Relaxed structures from a DFT study of interstitial H in amorphous In-Ga-Zn oxide (In:Ga:Zn = 4:1:1)

They can include metastable forms and reference structures, such as a clean host or a free molecule. Learned potentials proposed many of the starting structures, and made any amorphous part.

A periodic cell (Ga12HIn48O102Zn12, charge +1), relaxed in r2SCAN:
175
Lattice="13.1748 0 0 0 13.1748 0 0 0 13.1748" pbc="T T T"
In 1.108 4.101 0.145
O 1.886 10.676 0.144
In 8.906 4.806 0.21
H 4.517 9.073 0.32
O 10.204 3.087 0.422
Ga 1.427 6.954 0.546
Ga 11.383 10.055 0.534
In 4.576 4.707 0.611
O 1.928 2.147 0.701
O 12.676 8.672 0.652
In 5.599 12.473 0.703
O 9.622 9.859 0.761
Zn 9.666 1.185 0.94
O 2.524 5.413 1.015
O 9.963 6.653 1.049
Zn 0.65 11.992 1.055
Ga 6.711 2.286 1.236
O 4.118 8.766 1.178
O 7.491 8.226 1.64
Ga 3.007 10.253 1.593
O 12.291 10.92 1.899
O 7.403 11.928 1.871
In 11.537 2.867 1.998
O 5.487 3.465 2.019
O 4.392 11.339 2.085
O 11.174 0.869 2.231
O 8.338 1.998 2.25
O 8.155 4.958 2.235
O 1.558 7.744 2.158
O 4.836 6.149 2.259
O 5.762 0.844 2.366
O 0.136 3.779 2.382
Ga 0.251 9.142 2.399
In 8.464 10.263 2.484
In 5.614 8.125 2.62
In 1.347 1.964 2.724
O 0.75 13.129 2.708
In 8.841 6.89 2.808
O 1.646 10.372 2.829
In 2.902 6.499 3.154
In 7.954 0.225 3.271
In 6.28 4.881 3.313
In 11.653 12.362 3.32
O 3.2 2.49 3.446
Zn 8.972 3.612 3.468
O 6.478 9.771 3.645
Ga 4.605 1.332 3.701
O 9.593 11.93 3.667
O 9.328 8.752 3.775
O 12.666 8.538 3.948
O 10.81 3.268 4.011
In 5.322 11.469 3.998
O 6.806 6.905 4.14
O 4.058 7.92 4.332
In 1.661 12.044 4.286
O 9.884 6.012 4.407
O 3.762 12.89 4.368
O 1.811 5.434 4.525
O 0.743 2.535 4.738
In 12.661 4.225 4.671
O 7.633 4.084 4.794
O 6.787 12.676 4.817
O 4.744 4.762 4.943
In 11.109 7.522 4.984
O 12.734 11.534 4.99
In 2.892 3.665 5.104
In 7.619 8.71 5.103
O 5.305 2.028 5.246
O 8.796 1.043 5.419
O 2.176 10.427 5.588
Zn 9.112 12.141 5.582
In 0.28 9.513 5.66
In 5.257 6.606 5.758
Zn 8.638 5.56 5.893
O 12.402 5.891 5.89
O 1.661 0.222 5.962
Zn 6.116 3.705 5.978
In 3.714 9.158 6.137
O 8.122 10.499 6.062
In 10.164 2.388 6.194
O 4.833 11.029 6.153
In 6.786 0.953 6.372
Ga 0.509 1.637 6.363
O 11.46 8.939 6.436
O 12.064 3.235 6.645
O 8.795 7.668 6.568
O 5.903 8.516 6.566
In 3.542 12.725 6.621
O 12.035 0.749 6.657
In 1.446 6.071 6.659
O 1.85 3.984 6.822
O 6.774 5.679 7.018
O 3.578 6.928 7.025
O 0.88 7.997 6.986
O 9.494 4.254 7.216
O 10.246 11.674 7.155
In 12.297 11.952 7.163
In 9.61 9.586 7.349
In 6.495 10.787 7.461
O 6.605 2.764 7.633
O 5.009 0.578 7.683
In 11.65 4.922 7.836
O 0.29 10.4 7.862
O 7.426 12.735 7.887
In 7.245 7.609 8.079
O 9.815 1.34 8.215
O 0.866 1.69 8.276
O 3.332 9.3 8.291
In 12.421 8.319 8.375
O 2.597 12.14 8.377
Zn 4.797 2.387 8.514
In 7.698 4.324 8.544
O 0.595 5.575 8.641
O 7.779 9.58 8.643
Zn 9.24 12.5 8.598
In 11.889 1.582 8.743
Ga 3.917 7.601 8.737
Ga 1.966 10.434 8.72
O 11.121 6.63 8.806
O 3.411 3.495 9.049
In 1.358 3.616 8.981
O 10.782 9.438 9.027
Ga 6.069 0.001 9.295
O 8.122 6.248 9.426
O 5.63 11.383 9.371
O 12.148 3.515 9.531
O 5.629 7.716 9.549
O 12.471 12.838 9.502
In 1.381 13.14 9.663
Ga 9.103 1.756 9.858
O 5.971 4.398 10.08
O 3.122 6.637 10.052
O 5.179 1.375 10.248
O 0.212 8.274 10.224
O 8.499 3.389 10.295
O 7.665 0.717 10.351
O 9.584 11.882 10.437
In 9.887 6.53 10.462
O 1.728 10.92 10.538
In 1.034 6.429 10.606
In 3.852 4.595 10.713
O 10.703 1.471 10.793
In 9.943 9.835 10.798
In 6.254 9.972 10.771
In 6.501 6.25 10.917
O 1.936 1.349 11.05
O 1.703 4.497 11.181
O 8.03 9.071 11.329
In 6.543 2.64 11.358
In 11.272 3.346 11.526
In 11.407 12.683 11.471
Zn 3.78 7.741 11.7
Zn 3.82 1.331 11.783
O 10.505 8.017 11.795
O 4.447 9.521 11.752
In 0.611 9.59 11.826
Zn 3.303 11.16 11.829
O 10.582 5.206 11.883
O 11.792 10.581 11.956
In 8.128 12.641 12.031
O 4.772 6.09 12.167
O 8.053 6.331 12.199
O 1.915 7.864 12.232
O 4.4 3.197 12.255
O 6.583 11.396 12.294
Ga 0.894 1.34 12.569
O 3.928 12.785 12.606
O 12.817 2.728 12.718
O 13.16 12.962 12.664
O 0.059 5.963 12.947
O 6.774 1.011 13.01
O 9.903 12.904 12.985
O 7.172 3.639 13.076
Zn 11.531 6.844 13.117
In 8.669 8.13 13.089

A periodic cell (Ga12HIn48O102Zn12, charge +1), relaxed in HSE06:
175
Lattice="13.1748 0 0 0 13.1748 0 0 0 13.1748" pbc="T T T"
In 1.139 4.102 0.057
O 1.882 10.675 0.14
In 8.909 4.819 0.207
H 4.523 9.081 0.318
O 10.239 3.116 0.47
Ga 1.408 6.93 0.541
Ga 11.382 10.061 0.536
In 4.549 4.724 0.609
O 1.875 2.174 0.734
O 12.669 8.677 0.658
In 5.606 12.484 0.707
O 9.625 9.85 0.765
Zn 9.703 1.202 0.934
O 2.511 5.395 0.988
O 9.947 6.662 1.033
Zn 0.641 11.989 1.076
Ga 6.712 2.285 1.224
O 4.134 8.788 1.18
O 7.487 8.233 1.625
Ga 3.015 10.266 1.579
O 12.281 10.917 1.909
O 7.374 11.916 1.916
O 5.51 3.506 1.982
In 11.496 2.876 2.075
O 1.567 7.744 2.136
O 4.391 11.353 2.08
O 8.332 1.978 2.247
O 8.155 4.983 2.229
O 11.193 0.87 2.253
O 4.817 6.169 2.25
O 5.748 0.868 2.353
Ga 0.258 9.134 2.393
O 0.078 3.731 2.547
In 8.451 10.257 2.47
In 5.625 8.128 2.611
O 0.774 13.132 2.738
In 1.332 1.969 2.76
In 8.85 6.91 2.797
O 1.645 10.373 2.804
In 2.915 6.553 3.158
In 7.952 0.222 3.27
In 6.276 4.911 3.293
In 11.646 12.351 3.325
Zn 8.919 3.598 3.448
O 3.189 2.473 3.471
O 6.461 9.761 3.645
Ga 4.596 1.312 3.708
O 9.592 11.955 3.673
O 9.292 8.771 3.751
O 12.692 8.524 3.95
In 5.343 11.468 3.979
O 10.736 3.251 4.064
O 6.801 6.912 4.129
O 4.079 7.938 4.327
In 1.685 12.008 4.276
O 9.892 6.05 4.397
O 3.784 12.862 4.372
O 1.872 5.485 4.528
In 12.603 4.123 4.733
O 0.782 2.517 4.835
O 7.621 4.12 4.784
O 6.787 12.68 4.806
O 4.761 4.771 4.928
In 11.176 7.476 4.985
O 12.736 11.516 4.98
In 2.897 3.709 5.077
In 7.614 8.712 5.093
O 5.314 2.012 5.238
O 8.761 1.063 5.446
O 2.181 10.375 5.555
Zn 9.089 12.145 5.587
In 0.284 9.501 5.662
In 5.256 6.61 5.751
Zn 6.115 3.696 5.948
Zn 8.622 5.598 5.884
O 12.417 5.832 5.882
O 1.714 0.135 5.96
In 3.74 9.16 6.132
O 8.119 10.489 6.055
In 10.044 2.457 6.231
O 4.852 11.021 6.163
In 6.765 0.941 6.37
Ga 0.579 1.516 6.376
O 11.452 8.916 6.419
In 1.452 6.087 6.63
O 8.769 7.666 6.558
O 5.905 8.514 6.559
In 3.576 12.685 6.639
O 12.106 0.702 6.698
O 11.955 3.212 6.687
O 1.948 4.056 6.83
O 6.745 5.702 7.03
O 3.583 6.967 7.008
O 0.829 7.978 6.984
In 12.277 11.909 7.135
O 9.434 4.289 7.23
O 10.239 11.658 7.154
In 9.605 9.567 7.326
In 6.515 10.775 7.467
O 6.586 2.774 7.613
O 5.014 0.562 7.694
In 11.652 4.913 7.855
O 0.286 10.401 7.855
O 7.43 12.724 7.862
In 7.24 7.612 8.076
O 9.83 1.344 8.217
O 0.904 1.708 8.262
O 3.313 9.309 8.277
In 12.403 8.313 8.374
O 2.589 12.146 8.392
Zn 4.81 2.379 8.521
In 7.648 4.345 8.536
O 0.596 5.57 8.623
O 7.801 9.566 8.615
Zn 9.241 12.495 8.605
In 11.901 1.596 8.707
Ga 3.934 7.624 8.721
Ga 1.957 10.442 8.726
O 11.127 6.613 8.809
In 1.389 3.641 8.917
O 10.765 9.414 9.009
O 3.407 3.446 9.105
Ga 6.104 13.171 9.292
O 8.113 6.256 9.432
O 5.678 11.377 9.386
O 12.15 3.506 9.522
O 5.634 7.721 9.542
O 12.488 12.899 9.554
In 1.382 13.164 9.658
Ga 9.102 1.756 9.852
O 3.138 6.654 10.029
O 5.952 4.432 10.083
O 0.198 8.271 10.218
O 7.703 0.657 10.319
O 5.233 1.382 10.25
O 8.415 3.357 10.253
In 9.879 6.527 10.448
O 9.618 11.87 10.443
In 1.067 6.454 10.547
O 1.721 10.901 10.54
In 3.857 4.606 10.712
O 10.676 1.496 10.812
In 9.958 9.832 10.786
In 6.258 9.999 10.821
In 6.493 6.269 10.915
O 1.953 1.297 11.092
O 1.715 4.547 11.16
O 8.041 9.103 11.329
In 6.544 2.67 11.354
In 11.291 3.35 11.516
In 11.408 12.698 11.477
Zn 3.767 7.745 11.704
Zn 3.849 1.323 11.766
O 10.53 5.175 11.849
O 10.491 8.005 11.774
O 4.456 9.52 11.764
In 0.607 9.584 11.822
Zn 3.291 11.162 11.832
O 11.799 10.578 11.961
In 8.138 12.653 12.023
O 4.766 6.093 12.163
O 8.019 6.344 12.214
O 1.89 7.843 12.224
O 4.404 3.214 12.254
O 6.62 11.399 12.334
Ga 0.889 1.333 12.589
O 3.961 12.777 12.595
O 12.852 2.752 12.657
O 13.128 12.979 12.71
O 6.774 1.008 13.001
O 0.028 5.931 13.007
O 9.899 12.916 12.977
O 7.232 3.605 13.063
Zn 11.523 6.853 13.117
In 8.662 8.137 13.076

A periodic cell (Ga12HIn48O102Zn12, charge +1), relaxed in r2SCAN:
175
Lattice="13.1748 0 0 0 13.1748 0 0 0 13.1748" pbc="T T T"
In 1.152 4.093 0.102
O 1.929 10.639 0.123
In 8.904 4.793 0.208
O 10.202 3.08 0.432
Ga 1.39 6.934 0.547
Ga 11.394 10.056 0.516
In 4.6 4.708 0.625
O 12.682 8.677 0.621
In 5.592 12.428 0.623
O 1.939 2.148 0.718
O 9.63 9.853 0.725
Zn 9.677 1.175 0.932
O 2.532 5.41 1.009
O 9.963 6.634 1.053
Zn 0.71 11.94 1.072
Ga 6.708 2.256 1.217
O 3.964 8.524 1.259
O 7.497 8.217 1.628
Ga 3.056 10.101 1.554
O 7.436 11.898 1.727
O 12.294 10.911 1.888
In 11.545 2.871 1.996
O 5.489 3.412 2.031
O 4.428 11.238 2.018
O 11.178 0.873 2.225
O 8.325 1.954 2.241
O 8.165 4.926 2.243
O 1.394 7.634 2.202
O 5.755 0.772 2.337
O 4.869 6.096 2.287
Ga 0.231 9.131 2.394
In 8.453 10.231 2.445
O 0.129 3.768 2.463
In 5.59 8.138 2.565
In 1.353 1.964 2.74
O 0.757 13.126 2.708
In 8.83 6.865 2.812
O 1.653 10.352 2.767
In 2.92 6.562 3.111
In 7.906 0.157 3.204
In 6.287 4.849 3.322
In 11.645 12.356 3.288
O 3.206 2.5 3.45
Zn 8.961 3.552 3.46
O 6.492 9.778 3.62
O 9.573 11.917 3.626
Ga 4.612 1.342 3.655
O 9.337 8.739 3.753
In 5.277 11.45 3.949
O 10.801 3.25 4.029
O 12.622 8.584 3.954
O 6.819 6.902 4.127
O 4.076 7.928 4.339
In 1.655 12.001 4.254
O 3.735 12.897 4.334
O 9.861 6.022 4.443
O 1.86 5.491 4.532
In 12.666 4.216 4.674
O 0.799 2.541 4.788
O 7.646 4.053 4.801
O 6.781 12.617 4.792
O 4.773 4.754 4.974
In 11.12 7.514 4.984
O 12.713 11.529 4.965
In 2.891 3.715 5.085
In 7.636 8.695 5.072
O 5.371 2.014 5.178
O 8.802 1.02 5.431
O 2.161 10.399 5.561
Zn 9.156 12.149 5.551
In 5.261 6.628 5.742
In 0.263 9.507 5.668
Zn 8.626 5.534 5.9
O 12.419 5.899 5.877
O 1.599 0.115 6.012
Zn 6.12 3.696 5.982
O 8.174 10.492 6.039
O 4.782 11.031 6.119
In 10.16 2.401 6.195
In 3.68 9.127 6.156
In 6.803 0.947 6.318
Ga 0.521 1.61 6.368
O 5.935 8.561 6.537
O 11.464 8.928 6.455
O 12.023 0.772 6.642
O 8.787 7.729 6.615
In 3.525 12.739 6.594
O 12.064 3.25 6.652
In 1.483 6.099 6.675
O 1.938 4.04 6.856
O 6.792 5.706 7.004
O 3.612 7.021 7.035
O 0.887 8.018 7.013
In 12.313 11.979 7.119
O 9.484 4.249 7.237
O 10.257 11.684 7.155
In 9.623 9.604 7.346
In 6.491 10.795 7.298
O 5.011 0.609 7.63
O 6.605 2.762 7.635
In 11.673 4.932 7.84
O 0.292 10.44 7.852
O 7.397 12.697 7.875
In 7.226 7.648 8.079
O 9.816 1.339 8.218
O 0.887 1.688 8.259
O 3.342 9.347 8.329
In 12.405 8.295 8.389
Zn 4.787 2.421 8.476
O 2.754 12.11 8.462
In 7.673 4.356 8.551
O 0.562 5.588 8.633
Zn 9.242 12.508 8.6
In 11.897 1.588 8.74
O 7.584 9.697 8.707
O 11.101 6.622 8.806
Ga 3.905 7.648 8.821
Ga 1.93 10.427 8.751
In 1.358 3.638 8.979
O 10.725 9.381 9.04
O 3.382 3.392 9.148
Ga 6.128 0.116 9.237
H 4.451 11.541 9.169
O 5.428 11.492 9.283
O 8.096 6.281 9.428
O 12.176 3.504 9.541
O 12.49 12.86 9.502
O 5.644 7.754 9.552
In 1.404 13.14 9.658
Ga 9.11 1.774 9.86
O 3.1 6.481 9.899
O 5.95 4.45 10.085
O 5.204 1.407 10.228
O 0.268 8.304 10.2
O 7.696 0.673 10.297
O 8.441 3.379 10.296
O 9.616 11.875 10.427
In 9.865 6.527 10.461
O 1.673 10.974 10.538
In 1.119 6.465 10.599
In 3.843 4.645 10.711
In 6.262 9.886 10.657
O 10.701 1.485 10.802
In 9.969 9.838 10.839
In 6.463 6.301 10.94
O 1.914 1.343 11.07
O 1.689 4.494 11.182
O 8.051 9.057 11.329
In 6.524 2.686 11.355
In 11.316 3.348 11.54
O 4.37 9.578 11.468
In 11.43 12.687 11.469
Zn 3.808 1.37 11.754
O 10.525 7.996 11.795
In 0.645 9.574 11.839
Zn 3.309 11.17 11.835
O 10.559 5.184 11.87
O 11.805 10.58 11.939
In 8.14 12.621 12.016
O 6.528 11.436 12.083
O 4.402 3.23 12.246
O 4.774 6.176 12.236
O 8.05 6.316 12.191
O 1.968 7.837 12.25
Zn 3.957 7.992 12.463
Ga 0.898 1.314 12.607
O 3.907 12.821 12.585
O 13.163 12.94 12.707
O 12.82 2.714 12.776
O 0.044 5.932 12.94
O 6.774 1.004 12.972
O 9.91 12.897 12.971
O 7.159 3.641 13.09
Zn 11.529 6.819 13.109
In 8.683 8.104 13.085

A periodic cell (Ga12HIn48O102Zn12, charge +1), relaxed in HSE06:
175
Lattice="13.1748 0 0 0 13.1748 0 0 0 13.1748" pbc="T T T"
In 1.171 4.09 0.026
O 1.929 10.636 0.111
In 8.912 4.805 0.213
O 10.239 3.108 0.484
Ga 1.381 6.908 0.541
Ga 11.397 10.057 0.523
In 4.567 4.727 0.624
O 12.676 8.675 0.638
In 5.61 12.429 0.611
O 1.889 2.171 0.748
O 9.638 9.84 0.732
Zn 9.715 1.193 0.92
O 2.518 5.388 0.983
O 9.951 6.641 1.045
Zn 0.702 11.937 1.089
Ga 6.708 2.252 1.203
O 3.979 8.543 1.258
Ga 3.066 10.114 1.537
O 7.493 8.222 1.614
O 7.413 11.883 1.763
O 12.287 10.908 1.901
O 5.509 3.453 1.993
O 4.435 11.249 2.002
In 11.497 2.877 2.085
O 11.193 0.871 2.249
O 8.32 1.936 2.235
O 8.166 4.952 2.241
O 1.417 7.64 2.181
O 5.745 0.796 2.318
O 4.85 6.115 2.278
Ga 0.242 9.12 2.393
In 8.442 10.222 2.431
O 0.07 3.715 2.609
In 5.599 8.143 2.554
O 1.654 10.356 2.74
O 0.779 13.128 2.737
In 1.334 1.967 2.771
In 8.839 6.884 2.808
In 2.936 6.614 3.119
In 7.907 0.151 3.191
In 6.282 4.88 3.3
In 11.635 12.343 3.294
Zn 8.901 3.535 3.445
O 3.189 2.482 3.474
O 6.479 9.77 3.618
O 9.571 11.942 3.639
Ga 4.599 1.321 3.653
O 9.3 8.759 3.732
In 5.299 11.452 3.921
O 12.655 8.561 3.962
O 10.723 3.238 4.081
O 6.816 6.911 4.12
In 1.676 11.969 4.243
O 4.101 7.948 4.333
O 3.758 12.867 4.326
O 9.862 6.067 4.449
O 1.929 5.547 4.544
O 7.628 4.09 4.79
In 12.593 4.107 4.753
O 6.785 12.623 4.77
O 0.823 2.527 4.876
O 4.785 4.766 4.954
In 11.196 7.461 4.992
O 12.713 11.513 4.959
In 2.894 3.753 5.06
In 7.63 8.699 5.064
O 5.366 1.997 5.166
O 8.764 1.044 5.465
O 2.164 10.348 5.524
Zn 9.118 12.161 5.56
In 5.26 6.632 5.734
In 0.27 9.496 5.675
Zn 6.111 3.686 5.945
Zn 8.601 5.575 5.898
O 12.435 5.836 5.878
O 1.667 0.051 5.993
O 8.167 10.481 6.045
In 3.707 9.135 6.143
O 4.797 11.031 6.121
In 10.026 2.471 6.248
In 6.774 0.939 6.308
Ga 0.6 1.5 6.384
O 11.459 8.905 6.441
O 5.932 8.566 6.53
O 8.754 7.743 6.623
In 3.563 12.713 6.604
O 12.105 0.726 6.686
O 11.941 3.226 6.701
In 1.493 6.11 6.652
O 2.024 4.093 6.86
O 6.763 5.74 7.014
O 3.615 7.05 7.014
O 0.833 7.992 7.015
In 12.281 11.934 7.092
O 10.24 11.674 7.162
O 9.411 4.287 7.255
In 9.624 9.592 7.319
In 6.495 10.784 7.301
O 5.01 0.61 7.636
O 6.58 2.782 7.61
O 0.287 10.443 7.845
O 7.387 12.685 7.835
In 11.687 4.921 7.874
In 7.213 7.659 8.084
O 9.836 1.347 8.221
O 0.932 1.699 8.253
O 3.322 9.349 8.309
In 12.386 8.286 8.395
Zn 4.798 2.426 8.486
In 7.62 4.382 8.543
O 2.744 12.122 8.468
O 0.569 5.573 8.617
Zn 9.225 12.507 8.619
In 11.914 1.597 8.704
O 7.552 9.699 8.719
Ga 1.928 10.442 8.744
O 11.111 6.602 8.822
Ga 3.918 7.663 8.797
In 1.394 3.654 8.928
O 10.694 9.345 9.023
Ga 6.153 0.116 9.224
O 3.383 3.36 9.196
H 4.464 11.565 9.186
O 5.434 11.511 9.297
O 8.084 6.293 9.437
O 12.184 3.49 9.535
O 5.642 7.751 9.548
O 12.509 12.921 9.562
In 1.408 13.153 9.663
Ga 9.109 1.776 9.854
O 3.113 6.486 9.864
O 5.932 4.49 10.089
O 7.754 0.582 10.232
O 5.271 1.425 10.227
O 8.356 3.344 10.249
O 0.249 8.297 10.203
O 9.66 11.851 10.436
In 1.148 6.487 10.548
In 9.853 6.522 10.456
O 1.674 10.959 10.531
In 3.845 4.664 10.707
In 6.285 9.904 10.671
O 10.669 1.507 10.824
In 9.993 9.827 10.835
In 6.457 6.325 10.944
O 1.942 1.295 11.106
O 1.701 4.542 11.161
O 8.072 9.069 11.327
In 6.515 2.737 11.359
In 11.329 3.347 11.528
O 4.403 9.581 11.473
In 11.434 12.699 11.477
Zn 3.844 1.362 11.735
O 10.505 5.146 11.837
O 10.518 7.978 11.783
In 0.65 9.573 11.833
Zn 3.313 11.166 11.826
O 11.819 10.573 11.95
In 8.155 12.632 11.996
O 6.575 11.424 12.106
O 4.411 3.25 12.241
O 4.768 6.179 12.232
O 8.022 6.324 12.209
O 1.949 7.822 12.244
Zn 3.948 8.004 12.466
Ga 0.898 1.308 12.619
O 3.952 12.81 12.562
O 12.855 2.731 12.702
O 13.143 12.953 12.743
O 6.782 0.999 12.957
O 0.018 5.902 12.998
O 9.907 12.907 12.961
O 7.222 3.607 13.083
Zn 11.528 6.836 13.121
In 8.679 8.108 13.077

A periodic cell (Ga12HIn48O102Zn12, charge -1), relaxed in r2SCAN:
175
Lattice="13.1748 0 0 0 13.1748 0 0 0 13.1748" pbc="T T T"
O 7.009 3.676 0.006
In 1.28 4.013 0.029
O 10.107 3.024 0.25
In 8.844 4.782 0.215
O 1.902 10.605 0.209
Ga 1.364 6.828 0.523
Ga 11.381 10.128 0.483
O 1.996 1.991 0.555
In 4.777 4.708 0.641
O 12.621 8.692 0.586
O 9.633 9.868 0.747
In 5.609 12.397 0.733
O 2.625 5.417 0.918
Zn 9.716 1.142 1.007
Zn 0.713 11.966 1.025
O 10.001 6.622 1.065
Ga 6.674 2.228 1.298
O 3.881 8.408 1.442
In 11.75 2.913 1.55
Ga 3.046 10.07 1.609
O 7.58 8.249 1.714
O 7.504 11.937 1.824
O 12.312 10.936 1.871
O 0.39 3.713 2.034
O 4.488 11.108 2.076
O 11.295 0.966 2.206
O 5.494 3.405 2.168
O 1.277 7.561 2.161
O 8.331 1.942 2.254
O 8.155 4.957 2.269
O 4.999 6.108 2.301
O 5.727 0.776 2.351
Ga 0.213 9.127 2.353
In 8.527 10.255 2.506
In 1.366 1.953 2.641
In 5.688 8.144 2.606
O 0.818 13.104 2.676
In 8.916 6.852 2.849
O 1.669 10.262 2.856
In 3.03 6.777 2.971
In 7.962 0.177 3.315
O 10.893 3.689 3.26
In 11.727 12.429 3.286
Zn 9.027 3.529 3.371
In 6.371 4.851 3.401
O 3.175 2.393 3.499
Ga 4.623 1.272 3.734
O 6.581 9.763 3.658
O 9.672 11.949 3.667
O 9.401 8.731 3.805
O 12.625 8.614 3.938
In 5.286 11.344 4.036
O 6.908 6.861 4.235
In 1.709 12.012 4.251
O 3.787 12.816 4.349
O 4.196 8.006 4.373
O 2.154 5.674 4.46
O 9.915 6.02 4.518
O 0.561 2.607 4.652
In 12.231 4.087 4.717
O 6.721 12.603 4.772
In 2.99 3.829 4.937
O 7.899 3.962 4.92
O 4.942 4.718 5.034
In 11.154 7.548 4.978
O 12.792 11.574 4.97
In 7.68 8.717 5.135
O 5.367 1.988 5.247
O 8.741 0.982 5.38
In 0.289 9.574 5.625
O 2.208 10.454 5.606
Zn 9.254 12.165 5.604
O 12.458 5.823 5.841
In 5.28 6.64 5.798
O 1.756 0.265 5.904
Zn 6.221 3.624 6.038
Zn 8.62 5.703 6.002
O 8.207 10.525 6.063
Ga 0.538 1.594 6.202
In 3.686 9.139 6.226
O 4.847 10.992 6.196
In 6.756 0.807 6.366
O 11.496 8.956 6.434
In 9.304 2.688 6.487
O 11.402 3.235 6.485
In 1.439 6.12 6.486
O 12.136 0.709 6.601
O 8.816 7.692 6.63
O 5.998 8.566 6.623
O 1.956 4.087 6.658
In 3.563 12.671 6.658
O 0.905 8.024 6.9
O 3.629 7.032 7.047
O 6.734 5.718 7.125
O 10.322 11.69 7.191
In 12.369 11.976 7.259
O 7.203 2.691 7.435
In 9.677 9.598 7.365
O 9.342 4.58 7.504
In 6.545 10.724 7.481
O 5.101 0.511 7.708
In 11.586 4.941 7.784
O 0.3 10.363 7.899
O 7.458 12.651 7.899
O 0.637 2.074 8.086
H 2.792 1.314 8.232
O 9.676 1.324 8.205
In 7.275 7.641 8.153
In 12.491 8.358 8.361
O 3.3 9.311 8.366
O 2.542 12.069 8.362
In 11.742 1.703 8.514
O 0.54 5.563 8.561
Zn 9.244 12.45 8.615
Zn 4.195 1.953 8.748
In 7.562 4.402 8.724
O 11.135 6.731 8.658
O 7.907 9.598 8.681
In 1.609 3.793 8.755
Ga 3.907 7.638 8.839
Ga 1.933 10.424 8.857
O 3.635 3.722 8.95
O 10.848 9.479 9.052
In 1.467 0.365 9.287
Ga 6.124 13.124 9.339
O 11.728 3.593 9.434
O 5.652 11.336 9.375
O 12.566 13.004 9.372
O 8.116 6.341 9.597
O 5.641 7.814 9.592
Ga 9.036 1.701 9.887
O 3.079 6.504 9.934
O 6.011 4.513 10.231
O 5.149 1.299 10.319
In 10.027 6.544 10.344
O 0.173 8.19 10.254
O 7.642 0.613 10.381
O 8.384 3.296 10.405
O 9.601 11.865 10.446
In 1.086 6.395 10.601
O 1.713 10.797 10.64
O 10.669 1.409 10.739
In 3.895 4.694 10.751
In 9.863 9.807 10.766
In 6.179 9.959 10.84
O 1.949 1.347 11.004
In 6.477 6.434 11.03
O 1.74 4.429 11.101
In 6.474 2.63 11.42
In 11.151 3.33 11.445
O 7.966 9.031 11.371
In 11.447 12.668 11.378
O 10.469 5.216 11.849
O 10.465 7.994 11.77
O 4.386 9.586 11.773
In 0.607 9.499 11.865
O 11.775 10.574 11.894
Zn 3.237 11.18 11.873
Zn 3.74 1.342 11.975
In 8.169 12.63 12.112
O 4.374 3.221 12.273
O 4.752 6.181 12.256
O 1.945 7.805 12.276
O 6.605 11.404 12.31
Ga 0.846 1.286 12.461
O 7.807 6.346 12.518
O 12.789 2.726 12.613
Zn 3.897 7.94 12.559
O 3.912 12.77 12.704
O 13.117 12.932 12.675
O 0.038 5.878 12.82
O 6.778 1.017 13.021
O 9.973 12.893 12.992
Zn 11.531 6.809 13.083
In 8.7 8.107 13.119
